Relaxed structures: Fm-3m NaF(100) on Pmn21 Ag3PS4(100)

9 cells of NaF(100) on 2 of Ag3PS4(100), with [01-1] along [01-1]; the film is strained by +0.5% and −4.8% in the plane and +1.0% along its normal. The learned potential PET-MAD placed the film on the substrate, for up to three pairs of terminations. DFT then relaxed up to 6 Å on each side of the interface, with the rest of the substrate held and the rest of the film rigid, and the same atoms of each slab alone.

The interface (36 Ag, 72 F, 72 Na, 12 P and 48 S atoms), relaxed in r2SCAN+rVV10:
240
Lattice="6.4887 6.8547 0 -6.4887 6.8547 0 0 0 56" pbc="T T F"
S -4.183 4.721 7.593
S 2.306 4.721 7.593
Ag -3.85 9.336 8.208
Ag 2.639 9.336 8.208
S -1.231 5.432 8.926
S -1.231 12.287 8.926
P -3.252 5.496 9.216
P 3.236 5.496 9.216
S -4.103 7.39 9.474
S 2.385 7.39 9.474
Ag -0.203 0.552 9.894
Ag -0.203 7.407 9.894
S -3.801 4.559 10.998
S 2.688 4.559 10.998
Ag -2.941 8.976 11.057
Ag 3.548 8.976 11.057
Ag 0.139 4.883 11.167
Ag 0.138 11.738 11.167
S -0.501 2.406 11.481
S -0.501 9.261 11.481
P 0.167 1.339 13.135
Ag -3.265 5.852 13.135
Ag 3.223 5.852 13.135
S -0.699 6.331 13.135
S 5.789 6.331 13.135
S -4.282 8.176 13.135
P 0.167 8.193 13.135
S 2.207 8.176 13.135
S -0.468 2.363 14.81
Ag 0.337 4.81 14.821
S -0.468 9.218 14.81
Ag 0.337 11.664 14.821
S -3.712 4.492 15.238
S 2.776 4.492 15.238
Ag -2.907 8.9 15.227
Ag 3.581 8.9 15.227
Ag -0.021 1.003 16.913
P -3.078 5.516 16.913
S -1.038 5.533 16.913
P 3.411 5.516 16.913
S -3.943 7.378 16.913
S 2.545 7.378 16.913
Ag -0.021 7.857 16.913
S -1.038 12.388 16.913
S -3.712 4.492 18.588
S 2.776 4.492 18.588
Ag -2.907 8.9 18.6
Ag 3.581 8.9 18.6
S -0.468 2.363 19.017
Ag 0.337 4.81 19.005
S -0.468 9.218 19.017
Ag 0.337 11.664 19.005
P 0.167 1.339 20.692
Ag -3.265 5.852 20.692
Ag 3.223 5.852 20.692
S -0.699 6.331 20.692
S 5.789 6.331 20.692
S -4.282 8.176 20.692
P 0.167 8.193 20.692
S 2.207 8.176 20.692
S -0.468 2.363 22.367
Ag 0.337 4.81 22.379
S -0.468 9.218 22.367
Ag 0.337 11.664 22.379
S -3.712 4.492 22.795
S 2.776 4.492 22.795
Ag -2.907 8.9 22.784
Ag 3.581 8.9 22.784
Ag 0.126 0.816 24.318
Ag 0.082 7.761 24.394
P -3.054 5.508 24.473
S -1.018 5.479 24.469
P 3.404 5.494 24.486
S 2.625 7.403 24.534
S -1.042 12.293 24.505
S -3.827 7.421 24.58
S -3.725 4.49 26.16
S 2.69 4.497 26.164
S -0.442 2.189 26.427
S -0.472 9.187 26.42
Ag 3.49 8.909 26.459
Ag 0.207 4.661 26.623
Ag -3.036 8.944 26.583
Ag 0.303 11.653 26.647
Ag 3.223 6.345 27.752
Ag -3.518 6.386 27.772
S -0.873 6.401 28.077
P 0.019 8.293 28.226
P -0.075 1.381 28.301
S 5.71 6.265 28.352
S 2.047 8.326 28.595
S -4.564 8.358 28.787
Ag -0.747 4.596 29.605
Ag 0.417 11.369 29.604
S -1.288 2.271 29.652
S -0.862 9.241 29.758
F 1.189 11.901 31.754
F -0.942 5.073 32.008
Na -5.283 7.44 32.054
Na 3.394 7.379 32.133
Na -3.134 5.087 32.201
F 3.383 5.091 32.215
F -3.122 7.345 32.238
Na -0.952 7.432 32.181
Na 1.196 9.566 32.2
Na -3.112 9.658 32.21
F 1.213 2.838 32.298
Na 1.239 5.091 32.282
F 1.214 7.333 32.281
F 3.367 9.687 32.274
Na -0.943 2.732 32.362
F 5.56 7.318 32.38
Na -0.965 11.959 32.36
F -0.959 9.734 32.474
F -3.127 5.083 34.492
Na 3.371 5.088 34.545
F -5.277 7.338 34.525
F -0.956 7.346 34.545
Na -3.12 7.388 34.526
F -0.957 2.824 34.599
Na 1.214 2.782 34.573
Na -0.962 5.094 34.556
F 1.195 5.081 34.558
Na 1.211 7.378 34.553
F 3.371 7.37 34.557
Na 5.535 7.372 34.606
Na -0.961 9.645 34.648
Na 3.365 9.638 34.56
F -3.124 9.66 34.583
F 1.21 9.684 34.556
F -0.94 11.945 34.615
Na 1.21 11.941 34.607
Na -0.958 2.806 36.89
F 1.204 2.795 36.878
Na -3.117 5.087 36.866
F -0.96 5.087 36.867
Na 1.205 5.084 36.868
F 3.367 5.086 36.873
Na -5.28 7.371 36.871
F -3.12 7.365 36.858
Na -0.958 7.363 36.874
F 1.204 7.373 36.868
Na 3.368 7.368 36.871
F 5.534 7.375 36.888
F -0.955 9.65 36.903
Na -3.123 9.656 36.881
Na 1.208 9.652 36.883
F 3.368 9.66 36.869
Na -0.96 11.943 36.898
F 1.21 11.94 36.879
F -0.957 2.801 39.186
Na 1.206 2.801 39.186
F -3.12 5.086 39.186
Na -0.957 5.086 39.186
F 1.206 5.086 39.186
Na 3.369 5.086 39.186
F -5.283 7.371 39.186
Na -3.12 7.371 39.186
F -0.957 7.371 39.186
Na 1.206 7.371 39.186
F 3.369 7.371 39.186
Na 5.532 7.371 39.186
F -3.12 9.655 39.186
Na -0.957 9.655 39.186
F 1.206 9.655 39.186
Na 3.369 9.655 39.186
F -0.957 11.94 39.186
Na 1.206 11.94 39.186
Na -0.957 2.801 41.482
F 1.206 2.801 41.482
Na -3.12 5.086 41.482
F -0.957 5.086 41.482
Na 1.206 5.086 41.482
F 3.369 5.086 41.482
Na -5.283 7.371 41.482
F -3.12 7.371 41.482
Na -0.957 7.371 41.482
F 1.206 7.371 41.482
Na 3.369 7.371 41.482
F 5.532 7.371 41.482
Na -3.12 9.655 41.482
F -0.957 9.655 41.482
Na 1.206 9.655 41.482
F 3.369 9.655 41.482
Na -0.957 11.94 41.482
F 1.206 11.94 41.482
F -0.957 2.801 43.778
Na 1.206 2.801 43.778
F -3.12 5.086 43.778
Na -0.957 5.086 43.778
F 1.206 5.086 43.778
Na 3.369 5.086 43.778
F -5.283 7.371 43.778
Na -3.12 7.371 43.778
F -0.957 7.371 43.778
Na 1.206 7.371 43.778
F 3.369 7.371 43.778
Na 5.532 7.371 43.778
F -3.12 9.655 43.778
Na -0.957 9.655 43.778
F 1.206 9.655 43.778
Na 3.369 9.655 43.778
F -0.957 11.94 43.778
Na 1.206 11.94 43.778
Na -0.952 2.806 46.09
F 1.212 2.804 46.082
Na -3.115 5.091 46.09
F -0.95 5.089 46.082
Na 1.211 5.091 46.09
F 3.375 5.089 46.082
Na -5.278 7.375 46.09
F -3.113 7.374 46.082
Na -0.952 7.375 46.09
F 1.212 7.374 46.082
Na 3.374 7.375 46.09
F 5.538 7.374 46.082
Na -3.115 9.66 46.09
F -0.95 9.659 46.082
Na 1.211 9.66 46.09
F 3.375 9.659 46.082
Na -0.952 11.945 46.09
F 1.213 11.944 46.082
F -0.956 2.8 48.42
Na 1.206 2.8 48.38
F -3.119 5.085 48.42
Na -0.957 5.085 48.38
F 1.207 5.085 48.42
Na 3.369 5.085 48.38
F -5.282 7.37 48.42
Na -3.12 7.37 48.38
F -0.956 7.37 48.42
Na 1.206 7.37 48.38
F 3.369 7.37 48.42
Na 5.531 7.37 48.38
F -3.119 9.655 48.42
Na -0.957 9.655 48.38
F 1.207 9.655 48.42
Na 3.369 9.655 48.38
F -0.956 11.939 48.42
Na 1.206 11.94 48.38

The strained slab of Fm-3m NaF(100) alone (72 F and 72 Na atoms), relaxed in r2SCAN+rVV10:
144
Lattice="6.4887 6.8547 0 -6.4887 6.8547 0 0 0 30.24" pbc="T T F"
F 1.201 2.798 7.043
F -0.961 5.082 7.045
F 3.364 5.083 7.045
F -3.125 7.368 7.045
F 1.201 7.368 7.043
F 5.527 7.368 7.044
F -0.961 9.652 7.044
F 3.364 9.652 7.044
F 1.202 11.938 7.042
Na -0.962 2.798 7.06
Na -3.124 5.083 7.062
Na 1.202 5.082 7.059
Na -5.287 7.368 7.058
Na -0.962 7.367 7.06
Na 3.364 7.367 7.061
Na -3.125 9.653 7.061
Na 1.202 9.653 7.058
Na -0.961 11.938 7.06
F -0.962 2.798 9.364
Na 1.201 2.797 9.358
F -3.125 5.083 9.364
Na -0.961 5.082 9.363
F 1.201 5.083 9.363
Na 3.364 5.084 9.362
F -5.287 7.368 9.363
Na -3.124 7.368 9.361
F -0.962 7.368 9.365
Na 1.2 7.368 9.357
F 3.364 7.368 9.365
Na 5.527 7.367 9.36
F -3.125 9.653 9.365
Na -0.962 9.653 9.36
F 1.201 9.653 9.363
Na 3.364 9.652 9.359
F -0.962 11.938 9.364
Na 1.2 11.938 9.359
Na -0.962 2.799 11.672
F 1.201 2.799 11.672
Na -3.124 5.083 11.673
F -0.961 5.084 11.673
Na 1.201 5.083 11.672
F 3.364 5.084 11.673
Na -5.288 7.368 11.673
F -3.125 7.368 11.673
Na -0.962 7.369 11.673
F 1.201 7.368 11.672
Na 3.365 7.368 11.674
F 5.527 7.368 11.673
Na -3.125 9.653 11.673
F -0.962 9.654 11.673
Na 1.201 9.653 11.672
F 3.364 9.653 11.673
Na -0.962 11.938 11.673
F 1.201 11.938 11.672
F -0.961 2.798 13.981
Na 1.202 2.799 13.981
F -3.124 5.083 13.981
Na -0.961 5.083 13.981
F 1.202 5.083 13.981
Na 3.365 5.083 13.981
F -5.287 7.368 13.981
Na -3.124 7.368 13.981
F -0.961 7.368 13.981
Na 1.202 7.368 13.981
F 3.365 7.368 13.981
Na 5.528 7.368 13.981
F -3.124 9.653 13.981
Na -0.961 9.653 13.981
F 1.202 9.653 13.981
Na 3.365 9.653 13.981
F -0.961 11.938 13.981
Na 1.202 11.938 13.981
Na -0.961 2.798 16.277
F 1.202 2.799 16.277
Na -3.124 5.083 16.277
F -0.961 5.083 16.277
Na 1.202 5.083 16.277
F 3.365 5.083 16.277
Na -5.287 7.368 16.277
F -3.124 7.368 16.277
Na -0.961 7.368 16.277
F 1.202 7.368 16.277
Na 3.365 7.368 16.277
F 5.528 7.368 16.277
Na -3.124 9.653 16.277
F -0.961 9.653 16.277
Na 1.202 9.653 16.277
F 3.365 9.653 16.277
Na -0.961 11.938 16.277
F 1.202 11.938 16.277
F -0.961 2.798 18.573
Na 1.202 2.799 18.573
F -3.124 5.083 18.573
Na -0.961 5.083 18.573
F 1.202 5.083 18.573
Na 3.365 5.083 18.573
F -5.287 7.368 18.573
Na -3.124 7.368 18.573
F -0.961 7.368 18.573
Na 1.202 7.368 18.573
F 3.365 7.368 18.573
Na 5.528 7.368 18.573
F -3.124 9.653 18.573
Na -0.961 9.653 18.573
F 1.202 9.653 18.573
Na 3.365 9.653 18.573
F -0.961 11.938 18.573
Na 1.202 11.938 18.573
Na -0.956 2.803 20.885
F 1.209 2.802 20.877
Na -3.119 5.088 20.885
F -0.954 5.087 20.877
Na 1.207 5.088 20.885
F 3.372 5.087 20.877
Na -5.282 7.373 20.885
F -3.117 7.371 20.877
Na -0.956 7.373 20.885
F 1.209 7.371 20.877
Na 3.37 7.373 20.885
F 5.535 7.371 20.877
Na -3.119 9.658 20.885
F -0.954 9.656 20.877
Na 1.207 9.658 20.885
F 3.372 9.656 20.877
Na -0.956 11.943 20.885
F 1.209 11.941 20.877
F -0.96 2.798 23.215
Na 1.202 2.798 23.175
F -3.123 5.082 23.215
Na -0.961 5.083 23.175
F 1.203 5.082 23.215
Na 3.365 5.083 23.175
F -5.286 7.367 23.215
Na -3.124 7.368 23.175
F -0.96 7.367 23.215
Na 1.202 7.368 23.175
F 3.366 7.367 23.215
Na 5.528 7.368 23.175
F -3.123 9.652 23.215
Na -0.961 9.652 23.175
F 1.203 9.652 23.215
Na 3.365 9.652 23.175
F -0.96 11.937 23.215
Na 1.202 11.937 23.175
